Relaxed structures from a DFT study of interstitial Co in GaN (P63mc)

They can include metastable forms and reference structures, such as a clean host or a free molecule. Learned potentials proposed many of the starting structures, and made any amorphous part.

A periodic cell (CoGa150N150, charge +2, net moment 3 μB), relaxed in HSE06:
301
Lattice="15.9242 0 0 -7.9621 13.7908 0 0 0 15.534" pbc="T T T"
Ga -0.017 1.848 0.01
Ga 6.385 1.848 0.01
Ga -4.778 10.095 0.01
Co 3.184 0 0.988
N 3.184 1.807 1.936
N 9.558 1.841 1.948
N 12.734 1.841 1.948
N -1.597 4.6 1.948
N 1.591 4.591 1.947
N 4.777 4.591 1.947
N 7.965 4.6 1.948
N 11.146 4.597 1.949
N -3.185 7.35 1.948
N 9.553 7.35 1.948
N -0.002 7.354 1.95
N 3.184 7.354 1.947
N 6.37 7.355 1.95
N -1.598 10.116 1.947
N 1.59 10.114 1.947
N 4.778 10.114 1.947
N 7.966 10.116 1.947
N -6.343 12.887 1.936
N -3.214 12.887 1.936
N -0.006 12.875 1.947
N 3.184 12.872 1.95
N 6.373 12.875 1.947
N -0.026 1.853 1.96
N 6.394 1.853 1.959
N -4.778 10.084 1.959
Ga 7.987 0.921 2.598
Ga 11.146 0.92 2.589
Ga 14.305 0.921 2.598
Ga -0.016 3.699 2.598
Ga 3.184 3.702 2.592
Ga 6.383 3.699 2.598
Ga 9.558 3.68 2.59
Ga 12.734 3.68 2.59
Ga -1.594 6.435 2.589
Ga 1.592 6.443 2.59
Ga 4.775 6.443 2.59
Ga 7.962 6.435 2.589
Ga 11.146 6.431 2.59
Ga -3.175 9.171 2.598
Ga 0.006 9.191 2.59
Ga 3.184 9.194 2.585
Ga 6.362 9.191 2.59
Ga 9.542 9.171 2.598
Ga -1.572 11.94 2.592
Ga 1.597 11.948 2.59
Ga 4.771 11.948 2.59
Ga 7.94 11.94 2.592
Ga 1.498 0.973 2.681
Ga 4.87 0.973 2.681
Ga -4.778 11.844 2.681
N 7.962 0.92 4.545
N 11.146 0.919 4.539
N 14.33 0.92 4.545
N -0.001 3.678 4.545
N 3.184 3.669 4.533
N 6.369 3.678 4.545
N 9.553 3.677 4.54
N 12.739 3.677 4.54
N -1.593 6.436 4.539
N 1.592 6.433 4.538
N 4.776 6.433 4.538
N 7.961 6.436 4.539
N 11.146 6.436 4.54
N -3.186 9.193 4.545
N -0.003 9.195 4.538
N 3.184 9.194 4.535
N 6.37 9.195 4.538
N 9.554 9.193 4.545
N -1.601 11.956 4.533
N 1.589 11.953 4.538
N 4.779 11.953 4.538
N 7.969 11.956 4.533
N 1.585 0.923 4.583
N 4.783 0.923 4.583
N -4.778 11.945 4.583
Ga 3.184 1.848 5.209
Ga 9.559 1.841 5.181
Ga 12.733 1.841 5.181
Ga -0.022 1.851 5.208
Ga 6.39 1.851 5.208
Ga -1.599 4.6 5.181
Ga 1.589 4.6 5.182
Ga 4.779 4.6 5.182
Ga 7.966 4.6 5.181
Ga 11.146 4.597 5.179
Ga -3.185 7.349 5.181
Ga 9.553 7.349 5.181
Ga -0.002 7.354 5.176
Ga 3.184 7.357 5.175
Ga 6.37 7.354 5.176
Ga -4.778 10.089 5.208
Ga -1.592 10.11 5.182
Ga 1.593 10.112 5.175
Ga 4.775 10.112 5.175
Ga 7.96 10.11 5.182
Ga -6.379 12.866 5.209
Ga -3.177 12.866 5.209
Ga 0.003 12.872 5.182
Ga 3.184 12.873 5.176
Ga 6.365 12.872 5.182
N -0.003 1.84 7.147
N 3.184 1.839 7.149
N 6.37 1.84 7.147
N 9.554 1.839 7.131
N 12.738 1.839 7.131
N -1.594 4.597 7.131
N 1.593 4.595 7.131
N 4.775 4.595 7.131
N 7.962 4.597 7.131
N 11.146 4.597 7.129
N -3.186 7.354 7.131
N -0.002 7.354 7.126
N 3.184 7.355 7.124
N 6.37 7.354 7.125
N 9.554 7.354 7.131
N -4.778 10.111 7.147
N -1.595 10.115 7.131
N 1.592 10.113 7.124
N 4.776 10.113 7.124
N 7.962 10.115 7.131
N -6.371 12.871 7.149
N -3.186 12.871 7.149
N -0.003 12.871 7.131
N 3.184 12.873 7.125
N 6.371 12.871 7.131
Ga 1.588 0.921 7.783
Ga 4.779 0.921 7.783
Ga 7.967 0.919 7.771
Ga 11.146 0.919 7.765
Ga 14.325 0.919 7.771
Ga -0.004 3.683 7.771
Ga 3.184 3.683 7.775
Ga 6.372 3.683 7.771
Ga 9.555 3.678 7.767
Ga 12.737 3.678 7.767
Ga -1.593 6.436 7.765
Ga 1.592 6.439 7.76
Ga 4.776 6.439 7.76
Ga 7.961 6.436 7.765
Ga 11.146 6.434 7.767
Ga -3.183 9.188 7.771
Ga 0.002 9.192 7.76
Ga 3.184 9.194 7.761
Ga 6.365 9.192 7.76
Ga 9.551 9.188 7.771
Ga -4.778 11.948 7.783
Ga -1.588 11.949 7.775
Ga 1.594 11.95 7.76
Ga 4.773 11.95 7.76
Ga 7.956 11.949 7.775
N 1.592 0.919 9.738
N 4.776 0.919 9.738
N 7.962 0.922 9.722
N 11.146 0.92 9.718
N 14.33 0.922 9.722
N -0.004 3.677 9.722
N 3.184 3.68 9.729
N 6.371 3.677 9.722
N 9.554 3.678 9.719
N 12.738 3.678 9.719
N -1.594 6.435 9.718
N 1.591 6.439 9.711
N 4.776 6.439 9.711
N 7.962 6.435 9.718
N 11.146 6.435 9.719
N -3.187 9.192 9.722
N 0.002 9.192 9.711
N 3.184 9.194 9.713
N 6.366 9.192 9.711
N 9.555 9.192 9.722
N -4.778 11.953 9.738
N -1.591 11.951 9.729
N 1.594 11.95 9.711
N 4.774 11.95 9.711
N 7.959 11.951 9.729
Ga 1.584 4.606 10.342
Ga 4.784 4.606 10.342
Ga -0.002 7.355 10.346
Ga 3.184 7.357 10.346
Ga 6.369 7.355 10.346
Ga -1.59 10.102 10.342
Ga 1.593 10.112 10.346
Ga 4.775 10.112 10.346
Ga 7.957 10.102 10.342
Ga 0.01 12.874 10.342
Ga 3.184 12.872 10.346
Ga 6.357 12.874 10.342
Ga -0.007 1.842 10.356
Ga 3.184 1.844 10.357
Ga 6.374 1.842 10.356
Ga 9.557 1.841 10.353
Ga 12.735 1.841 10.353
Ga -1.597 4.599 10.353
Ga 7.965 4.599 10.353
Ga 11.146 4.597 10.353
Ga -3.186 7.351 10.353
Ga 9.554 7.351 10.353
Ga -4.778 10.107 10.356
Ga -6.375 12.869 10.357
Ga -3.181 12.869 10.357
N 0 1.838 12.319
N 3.184 1.849 12.332
N 6.367 1.838 12.319
N 9.554 1.84 12.308
N 12.738 1.84 12.308
N -1.595 4.596 12.308
N 1.579 4.608 12.296
N 4.788 4.608 12.296
N 7.962 4.596 12.308
N 11.146 4.597 12.307
N -3.187 7.354 12.308
N -0.003 7.354 12.3
N 3.184 7.356 12.301
N 6.371 7.354 12.3
N 9.555 7.354 12.308
N -4.778 10.115 12.319
N -1.59 10.097 12.296
N 1.592 10.113 12.301
N 4.776 10.113 12.301
N 7.958 10.097 12.296
N -6.38 12.866 12.332
N -3.177 12.866 12.332
N 0.014 12.876 12.296
N 3.184 12.874 12.3
N 6.353 12.876 12.296
Ga 1.587 0.922 12.925
Ga 4.781 0.922 12.925
Ga 7.969 0.92 12.938
Ga 11.146 0.919 12.938
Ga 14.323 0.92 12.938
Ga -0.005 3.684 12.938
Ga 3.184 3.724 12.885
Ga 6.373 3.684 12.938
Ga 9.556 3.679 12.94
Ga 12.736 3.679 12.94
Ga -1.593 6.436 12.938
Ga 1.589 6.447 12.933
Ga 4.779 6.447 12.933
Ga 7.961 6.436 12.938
Ga 11.146 6.433 12.94
Ga -3.183 9.187 12.938
Ga 0.007 9.186 12.933
Ga 3.184 9.194 12.935
Ga 6.361 9.186 12.933
Ga 9.55 9.187 12.938
Ga -4.778 11.946 12.925
Ga -1.553 11.929 12.885
Ga 1.602 11.949 12.933
Ga 4.765 11.949 12.933
Ga 7.921 11.929 12.885
N 3.184 3.791 14.85
N -1.495 11.895 14.85
N 7.863 11.895 14.85
N 1.613 0.907 14.928
N 4.754 0.907 14.928
N 7.956 0.916 14.898
N 11.146 0.919 14.894
N 14.336 0.916 14.898
N 0.004 3.675 14.898
N 6.364 3.675 14.898
N 9.553 3.677 14.895
N 12.739 3.677 14.895
N -1.593 6.436 14.894
N 7.961 6.436 14.894
N 11.146 6.436 14.895
N 1.588 6.453 14.889
N 4.78 6.453 14.889
N -3.186 9.2 14.898
N 0.012 9.182 14.888
N 3.184 9.194 14.889
N 6.356 9.182 14.889
N 9.553 9.2 14.898
N 1.608 11.947 14.888
N 4.76 11.947 14.889
N -4.778 11.977 14.928
Ga 3.184 2.031 15.391
Ga -6.537 12.775 15.391
Ga -3.019 12.775 15.391
Ga 9.559 1.844 15.529
Ga 12.733 1.844 15.529
Ga -1.601 4.599 15.529
Ga 1.563 4.64 15.531
Ga 4.805 4.64 15.531
Ga 7.968 4.599 15.529
Ga 11.146 4.597 15.531
Ga -3.187 7.348 15.529
Ga 9.555 7.348 15.529
Ga -0.003 7.354 15.531
Ga 3.184 7.363 15.527
Ga 6.37 7.354 15.531
Ga -1.57 10.067 15.531
Ga 1.598 10.109 15.527
Ga 4.77 10.109 15.527
Ga 7.938 10.067 15.531
Ga 0.051 12.874 15.531
Ga 3.184 12.873 15.531
Ga 6.317 12.874 15.531

A periodic cell (CoGa150N150, charge +1, net moment 2 μB), relaxed in HSE06:
301
Lattice="15.9242 0 0 -7.9621 13.7908 0 0 0 15.534" pbc="T T T"
Ga -0.001 1.835 0
Ga 3.184 1.835 0
Ga 6.368 1.838 -0.001
Ga 12.74 1.838 -0.001
Ga -1.595 4.593 0.004
Ga 1.592 4.584 0.014
Ga 4.779 4.593 0.004
Ga -3.19 7.355 0.004
Ga -0.007 7.351 0.011
Ga 3.191 7.351 0.011
Ga 6.373 7.355 0.004
Ga 9.554 7.356 -0.001
Ga -4.781 10.115 0
Ga -1.604 10.12 0.014
Ga 1.592 10.12 0.011
Ga 4.788 10.12 0.014
Ga 7.965 10.115 0
Ga -6.37 12.871 -0.001
Ga -3.188 12.873 0
Ga -0.003 12.875 0.004
Ga 3.186 12.875 0.004
Ga 6.372 12.873 0
N 6.368 1.838 1.949
N 9.554 1.839 1.948
N 12.74 1.838 1.949
N 7.962 4.597 1.948
N 11.146 4.597 1.948
N 9.554 7.356 1.949
N 0 1.838 1.951
N 3.184 1.838 1.951
N -1.593 4.597 1.955
N 1.592 4.596 1.96
N 4.776 4.597 1.955
N -3.185 7.355 1.955
N -0.001 7.355 1.96
N 3.184 7.355 1.96
N 6.369 7.355 1.955
N -4.778 10.114 1.951
N -1.594 10.114 1.96
N 1.592 10.113 1.96
N 4.778 10.114 1.96
N 7.962 10.114 1.951
N -6.37 12.871 1.951
N -3.186 12.871 1.951
N -0.001 12.871 1.955
N 3.184 12.871 1.955
N 6.37 12.871 1.951
Ga 1.592 0.918 2.587
Ga 4.776 0.919 2.587
Ga 7.962 0.922 2.584
Ga 11.146 0.922 2.584
Ga 14.332 0.919 2.587
Ga -0.001 3.674 2.589
Ga 3.185 3.674 2.589
Ga 6.371 3.676 2.584
Ga 9.554 3.677 2.584
Ga 12.737 3.676 2.584
Ga -1.595 6.434 2.591
Ga 1.592 6.434 2.594
Ga 4.779 6.434 2.591
Ga 7.964 6.434 2.584
Ga 11.144 6.434 2.584
Ga -3.189 9.195 2.589
Ga -0.002 9.194 2.594
Ga 3.185 9.194 2.594
Ga 6.372 9.195 2.589
Ga 9.554 9.194 2.587
Ga -4.779 11.953 2.587
Ga -1.596 11.954 2.589
Ga 1.592 11.954 2.591
Ga 4.779 11.954 2.589
Ga 7.963 11.953 2.587
N 1.592 0.919 4.54
N 4.776 0.919 4.539
N 7.961 0.922 4.535
N 11.146 0.922 4.535
N 14.332 0.919 4.539
N 0.001 3.676 4.541
N 3.183 3.676 4.541
N 6.371 3.676 4.535
N 9.554 3.677 4.536
N 12.736 3.676 4.535
N -1.594 6.435 4.546
N 4.778 6.435 4.546
N 7.964 6.434 4.535
N 11.144 6.434 4.535
N -3.186 9.196 4.541
N 6.37 9.196 4.541
N 9.554 9.195 4.539
N -4.778 11.952 4.54
N -1.596 11.951 4.541
N 1.592 11.953 4.546
N 4.779 11.951 4.541
N 7.962 11.952 4.54
N 1.592 6.436 4.55
N 0 9.194 4.55
N 3.184 9.194 4.55
Ga 0 1.836 5.175
Ga 3.184 1.836 5.175
Ga 6.368 1.838 5.17
Ga 9.554 1.84 5.17
Ga 12.74 1.838 5.17
Ga -1.595 4.589 5.165
Ga 1.592 4.593 5.176
Ga 4.779 4.589 5.165
Ga 7.963 4.596 5.17
Ga 11.145 4.596 5.17
Ga -3.193 7.357 5.165
Ga -0.002 7.354 5.178
Ga 3.186 7.354 5.178
Ga 6.377 7.357 5.165
Ga 9.554 7.356 5.17
Ga -4.78 10.115 5.175
Ga -1.596 10.115 5.176
Ga 1.592 10.115 5.178
Ga 4.78 10.115 5.176
Ga 7.963 10.115 5.175
Ga -6.37 12.871 5.175
Ga -3.188 12.872 5.175
Ga -0.006 12.877 5.165
Ga 3.19 12.877 5.165
Ga 6.372 12.872 5.175
N 0 1.838 7.129
N 3.183 1.838 7.129
N 6.367 1.838 7.123
N 9.554 1.839 7.124
N 12.741 1.838 7.123
N -1.596 4.584 7.118
N 1.592 4.596 7.134
N 4.779 4.584 7.118
N 7.962 4.597 7.124
N 11.146 4.597 7.124
N -3.198 7.359 7.118
N -0.007 7.351 7.144
N 3.191 7.351 7.144
N 6.381 7.359 7.118
N 9.554 7.357 7.123
N -4.778 10.114 7.129
N -1.593 10.113 7.134
N 1.592 10.121 7.144
N 4.777 10.113 7.134
N 7.962 10.114 7.129
N -6.37 12.871 7.128
N -3.187 12.871 7.129
N -0.01 12.88 7.118
N 3.194 12.88 7.118
N 6.37 12.871 7.129
Ga -1.622 6.419 7.719
Ga 4.805 6.419 7.719
Ga 1.592 11.985 7.719
Ga 1.592 0.918 7.763
Ga 4.776 0.919 7.761
Ga 7.959 0.927 7.757
Ga 11.149 0.927 7.757
Ga 14.332 0.919 7.761
Ga -0.002 3.673 7.762
Ga 3.186 3.673 7.762
Ga 6.374 3.672 7.757
Ga 9.554 3.677 7.759
Ga 12.733 3.672 7.757
Ga 1.592 6.431 7.76
Ga 7.969 6.434 7.757
Ga 11.139 6.434 7.757
Ga -3.19 9.194 7.762
Ga -0.005 9.196 7.76
Ga 3.188 9.196 7.76
Ga 6.374 9.194 7.762
Ga 9.554 9.194 7.761
Ga -4.779 11.953 7.763
Ga -1.596 11.956 7.762
Ga 4.78 11.956 7.762
Ga 7.963 11.953 7.763
N 1.592 0.919 9.717
N 4.777 0.919 9.716
N 7.959 0.935 9.711
N 11.149 0.935 9.711
N 14.331 0.92 9.716
N -0.003 3.677 9.718
N 3.187 3.677 9.718
N 6.381 3.667 9.711
N 9.554 3.677 9.713
N 12.727 3.667 9.711
N -1.678 6.387 9.676
N 1.592 6.435 9.735
N 4.862 6.386 9.676
N 7.976 6.431 9.711
N 11.132 6.431 9.711
N -3.187 9.191 9.718
N -0.001 9.194 9.735
N 3.185 9.194 9.736
N 6.371 9.191 9.718
N 9.554 9.193 9.716
N -4.778 11.952 9.717
N -1.592 11.954 9.718
N 4.775 11.954 9.718
N 7.962 11.952 9.717
N 1.592 12.05 9.676
Ga -0.148 7.27 10.258
Ga 3.332 7.27 10.259
Ga 1.592 10.284 10.259
Ga 0 1.833 10.353
Ga 3.184 1.833 10.353
Ga 6.368 1.838 10.353
Ga 9.554 1.845 10.351
Ga 12.74 1.838 10.353
Ga -1.613 4.559 10.354
Ga 1.592 4.582 10.362
Ga 4.796 4.559 10.354
Ga 7.967 4.594 10.351
Ga 11.141 4.594 10.351
Ga -3.228 7.357 10.354
Ga 6.411 7.357 10.354
Ga 9.554 7.356 10.353
Ga -4.782 10.117 10.353
Ga -1.606 10.121 10.362
Ga 4.79 10.121 10.362
Ga 7.966 10.117 10.353
Ga -6.37 12.871 10.353
Ga -3.191 12.874 10.353
Ga -0.023 12.907 10.354
Ga 3.207 12.907 10.354
Ga 6.374 12.874 10.353
Co 1.592 8.274 11.293
N -0.001 1.835 12.305
N 3.185 1.835 12.305
N 6.368 1.838 12.306
N 9.554 1.839 12.304
N 12.74 1.838 12.306
N -1.596 4.592 12.305
N 1.592 4.575 12.313
N 4.779 4.592 12.305
N 7.962 4.597 12.304
N 11.146 4.597 12.304
N -0.024 7.342 12.314
N 3.208 7.341 12.314
N -3.191 7.355 12.305
N 6.375 7.355 12.305
N 9.554 7.356 12.306
N -4.781 10.115 12.305
N -1.612 10.124 12.313
N 1.592 10.14 12.314
N 4.795 10.124 12.313
N 7.965 10.115 12.305
N -6.37 12.871 12.306
N -3.188 12.874 12.305
N -0.003 12.876 12.305
N 3.187 12.876 12.305
N 6.372 12.874 12.305
Ga 1.592 0.917 12.944
Ga 4.776 0.919 12.944
Ga 7.961 0.926 12.946
Ga 11.147 0.926 12.946
Ga 14.332 0.919 12.944
Ga -0.008 3.664 12.949
Ga 3.192 3.664 12.949
Ga 6.375 3.674 12.946
Ga 9.554 3.677 12.942
Ga 12.733 3.674 12.946
Ga 7.968 6.433 12.946
Ga 11.14 6.433 12.946
Ga -3.201 9.194 12.949
Ga 6.384 9.194 12.949
Ga 9.554 9.194 12.944
Ga -4.78 11.953 12.944
Ga -1.601 11.965 12.949
Ga 4.784 11.965 12.949
Ga 7.964 11.953 12.944
Ga -1.617 6.422 12.954
Ga 1.592 6.373 12.993
Ga 4.8 6.422 12.954
Ga -0.055 9.225 12.993
Ga 3.239 9.225 12.993
Ga 1.592 11.979 12.954
N 1.592 0.919 14.896
N 4.777 0.919 14.895
N 7.962 0.92 14.896
N 11.146 0.92 14.896
N 14.331 0.919 14.895
N -0.002 3.677 14.899
N 3.185 3.677 14.899
N 6.369 3.677 14.896
N 9.554 3.677 14.893
N 12.738 3.677 14.896
N -1.596 6.434 14.9
N 1.592 6.431 14.919
N 4.779 6.434 14.9
N 7.962 6.435 14.896
N 11.146 6.435 14.896
N -3.186 9.193 14.899
N -0.004 9.196 14.919
N 3.188 9.196 14.919
N 6.37 9.193 14.899
N 9.554 9.194 14.895
N -4.778 11.952 14.896
N -1.593 11.953 14.899
N 1.592 11.955 14.9
N 4.777 11.953 14.899
N 7.961 11.952 14.896
Ga 9.554 1.84 15.532
Ga 7.963 4.596 15.532
Ga 11.145 4.596 15.532

A periodic cell (CoGa150N150, charge +2, net moment 3 μB), relaxed in DD-r2SCAN (18.4% exact exchange):
301
Lattice="15.8551 0 0 -7.9275 13.7309 0 0 0 15.4707" pbc="T T T"
Ga -0.017 1.84 0.012
Ga 6.357 1.84 0.012
Ga 1.556 4.621 0
Ga 4.784 4.621 0
Ga 11.098 4.577 -0.001
Ga -0.002 7.322 -0.001
Ga 6.343 7.322 -0.001
Ga -1.562 10.023 0
Ga 7.903 10.023 0
Ga -4.757 10.051 0.012
Ga 0.052 12.818 0
Ga 3.17 12.817 -0.001
Ga 6.289 12.818 0
Co 3.17 0 0.978
N 3.17 1.801 1.931
N 9.517 1.833 1.942
N 12.679 1.833 1.942
N -1.59 4.58 1.942
N 1.584 4.572 1.941
N 4.756 4.572 1.941
N 7.931 4.58 1.942
N 11.098 4.577 1.943
N -3.171 7.318 1.942
N -0.002 7.323 1.944
N 3.17 7.322 1.941
N 6.342 7.323 1.944
N 9.512 7.318 1.942
N -1.591 10.072 1.941
N 1.584 10.07 1.941
N 4.757 10.07 1.941
N 7.932 10.072 1.941
N -6.316 12.831 1.931
N -3.198 12.831 1.931
N -0.005 12.819 1.941
N 3.17 12.817 1.944
N 6.346 12.819 1.941
N -0.025 1.845 1.953
N 6.366 1.845 1.953
N -4.757 10.041 1.953
Ga 7.952 0.917 2.59
Ga 11.098 0.916 2.581
Ga 14.243 0.917 2.59
Ga -0.015 3.683 2.59
Ga 3.17 3.685 2.584
Ga 6.356 3.683 2.59
Ga 9.516 3.664 2.581
Ga 12.679 3.664 2.581
Ga -1.587 6.407 2.581
Ga 1.586 6.415 2.582
Ga 4.755 6.415 2.582
Ga 7.927 6.407 2.581
Ga 11.098 6.403 2.581
Ga -3.161 9.131 2.59
Ga 9.501 9.131 2.59
Ga 0.006 9.151 2.582
Ga 3.17 9.154 2.577
Ga 6.335 9.151 2.582
Ga -1.566 11.888 2.584
Ga 1.59 11.896 2.582
Ga 4.75 11.896 2.582
Ga 7.907 11.888 2.584
Ga 1.492 0.969 2.673
Ga 4.848 0.969 2.673
Ga -4.757 11.793 2.673
N 7.927 0.916 4.529
N 11.098 0.916 4.522
N 14.269 0.916 4.529
N -0.001 3.662 4.529
N 3.17 3.653 4.517
N 6.342 3.662 4.529
N 9.512 3.661 4.523
N 12.684 3.661 4.523
N -1.586 6.408 4.522
N 1.585 6.405 4.522
N 4.755 6.405 4.522
N 7.927 6.408 4.522
N 11.098 6.408 4.523
N -3.172 9.154 4.529
N -0.002 9.156 4.522
N 3.17 9.154 4.518
N 6.343 9.156 4.522
N 9.512 9.154 4.529
N -1.594 11.905 4.517
N 1.582 11.901 4.522
N 4.758 11.901 4.522
N 7.935 11.905 4.517
N 1.579 0.919 4.566
N 4.762 0.919 4.566
N -4.757 11.893 4.566
Ga -0.022 1.843 5.19
Ga 3.17 1.841 5.192
Ga 6.362 1.843 5.19
Ga 9.518 1.833 5.163
Ga 12.678 1.833 5.163
Ga -1.591 4.581 5.163
Ga 1.583 4.58 5.164
Ga 4.758 4.58 5.164
Ga 7.932 4.581 5.163
Ga 11.098 4.577 5.16
Ga -3.171 7.317 5.163
Ga -0.002 7.323 5.158
Ga 3.17 7.325 5.157
Ga 6.342 7.323 5.158
Ga 9.512 7.317 5.163
Ga -4.757 10.045 5.19
Ga -1.585 10.066 5.164
Ga 1.586 10.069 5.157
Ga 4.754 10.069 5.157
Ga 7.926 10.066 5.164
Ga -6.351 12.811 5.192
Ga -3.163 12.811 5.192
Ga 0.003 12.816 5.164
Ga 3.17 12.817 5.158
Ga 6.338 12.816 5.164
N -0.002 1.832 7.12
N 3.17 1.831 7.123
N 6.343 1.832 7.12
N 9.513 1.831 7.104
N 12.683 1.831 7.104
N -1.587 4.577 7.104
N 1.586 4.575 7.104
N 4.755 4.575 7.104
N 7.927 4.577 7.104
N 11.098 4.577 7.102
N -3.172 7.323 7.104
N -0.002 7.323 7.098
N 3.17 7.324 7.097
N 6.342 7.323 7.098
N 9.513 7.323 7.104
N -4.757 10.068 7.12
N -1.587 10.072 7.104
N 1.585 10.069 7.097
N 4.755 10.069 7.097
N 7.928 10.072 7.104
N -6.343 12.816 7.123
N -3.172 12.816 7.123
N -0.003 12.816 7.104
N 3.17 12.817 7.098
N 6.344 12.816 7.104
Ga 7.933 0.916 7.742
Ga 11.098 0.916 7.736
Ga 14.263 0.916 7.742
Ga -0.004 3.667 7.742
Ga 3.17 3.667 7.747
Ga 6.345 3.667 7.742
Ga 9.514 3.663 7.738
Ga 12.682 3.663 7.738
Ga -1.586 6.408 7.736
Ga 1.585 6.411 7.731
Ga 4.756 6.411 7.731
Ga 7.927 6.408 7.736
Ga 11.098 6.406 7.738
Ga -3.169 9.149 7.742
Ga 9.509 9.149 7.742
Ga 0.003 9.152 7.731
Ga 3.17 9.154 7.732
Ga 6.338 9.152 7.731
Ga -1.581 11.897 7.747
Ga 1.588 11.898 7.731
Ga 4.753 11.898 7.731
Ga 7.922 11.897 7.747
Ga 1.582 0.917 7.755
Ga 4.759 0.917 7.755
Ga -4.757 11.897 7.755
N 1.585 0.915 9.701
N 4.755 0.915 9.701
N 7.928 0.918 9.685
N 11.098 0.916 9.68
N 14.268 0.918 9.685
N -0.003 3.661 9.685
N 3.17 3.664 9.692
N 6.344 3.661 9.685
N 9.513 3.662 9.682
N 12.683 3.662 9.682
N -1.587 6.407 9.68
N 1.585 6.411 9.674
N 4.756 6.411 9.674
N 7.927 6.407 9.68
N 11.098 6.407 9.682
N -3.173 9.152 9.685
N 0.002 9.152 9.674
N 3.17 9.154 9.675
N 6.339 9.152 9.674
N 9.514 9.152 9.685
N -4.757 11.901 9.701
N -1.584 11.899 9.692
N 1.587 11.899 9.674
N 4.753 11.899 9.674
N 7.925 11.899 9.692
Ga -0.006 1.834 10.317
Ga 3.17 1.836 10.318
Ga 6.347 1.834 10.317
Ga 9.516 1.833 10.314
Ga 12.68 1.833 10.314
Ga -1.59 4.579 10.314
Ga 1.577 4.586 10.303
Ga 4.764 4.586 10.303
Ga 7.931 4.579 10.314
Ga 11.098 4.577 10.313
Ga -3.172 7.319 10.314
Ga -0.001 7.323 10.307
Ga 3.17 7.325 10.306
Ga 6.342 7.323 10.307
Ga 9.513 7.319 10.314
Ga -4.757 10.063 10.317
Ga -1.582 10.058 10.303
Ga 1.586 10.068 10.306
Ga 4.754 10.068 10.306
Ga 7.923 10.058 10.303
Ga -6.347 12.813 10.318
Ga -3.167 12.813 10.318
Ga 0.011 12.818 10.303
Ga 3.17 12.816 10.307
Ga 6.33 12.818 10.303
N 1.573 4.588 12.248
N 4.768 4.588 12.248
N -1.583 10.053 12.248
N 7.924 10.053 12.248
N 0.015 12.821 12.248
N 6.326 12.821 12.248
N 0.001 1.83 12.271
N 3.17 1.842 12.284
N 6.34 1.83 12.271
N 9.513 1.832 12.26
N 12.683 1.832 12.26
N -1.588 4.577 12.26
N 7.928 4.577 12.26
N 11.098 4.577 12.259
N -3.173 7.322 12.26
N -0.003 7.322 12.252
N 3.17 7.324 12.253
N 6.344 7.322 12.252
N 9.513 7.322 12.26
N -4.757 10.071 12.271
N 1.585 10.069 12.253
N 4.755 10.069 12.253
N -6.352 12.81 12.284
N -3.162 12.81 12.284
N 3.17 12.818 12.252
Ga 3.17 3.708 12.836
Ga -1.546 11.877 12.836
Ga 7.887 11.877 12.836
Ga 1.58 0.918 12.876
Ga 4.761 0.918 12.876
Ga 7.934 0.916 12.888
Ga 11.098 0.916 12.888
Ga 14.261 0.916 12.888
Ga -0.005 3.668 12.888
Ga 6.346 3.668 12.888
Ga 9.515 3.663 12.89
Ga 12.681 3.663 12.89
Ga -1.586 6.408 12.888
Ga 1.582 6.419 12.883
Ga 4.759 6.419 12.883
Ga 7.927 6.408 12.888
Ga 11.098 6.405 12.89
Ga -3.169 9.147 12.888
Ga 0.007 9.146 12.883
Ga 6.333 9.146 12.883
Ga 9.509 9.147 12.888
Ga 3.17 9.154 12.884
Ga -4.757 11.895 12.876
Ga 1.596 11.897 12.883
Ga 4.745 11.897 12.883
N 7.922 0.912 14.839
N 11.098 0.915 14.835
N 14.274 0.912 14.839
N 0.005 3.659 14.839
N 6.336 3.659 14.839
N 9.512 3.662 14.836
N 12.684 3.662 14.836
N 3.17 3.776 14.791
N -1.586 6.408 14.835
N 1.581 6.425 14.83
N 4.759 6.425 14.83
N 7.926 6.408 14.835
N 11.098 6.408 14.836
N 0.012 9.142 14.83
N 6.328 9.142 14.83
N -3.171 9.16 14.839
N 3.17 9.154 14.83
N 9.512 9.16 14.839
N -1.487 11.843 14.791
N 7.828 11.843 14.791
N 1.602 11.895 14.83
N 4.739 11.895 14.83
N 1.607 0.903 14.87
N 4.734 0.903 14.87
N -4.757 11.926 14.87
Ga 3.17 2.025 15.332
Ga -6.51 12.719 15.332
Ga -3.004 12.719 15.332
Ga 9.518 1.836 15.469
Ga 12.678 1.836 15.469
Ga -1.593 4.58 15.469
Ga 7.934 4.58 15.469
Ga -3.173 7.316 15.469
Ga 3.17 7.331 15.467
Ga 9.514 7.316 15.469
Ga 1.592 10.066 15.467
Ga 4.749 10.066 15.467
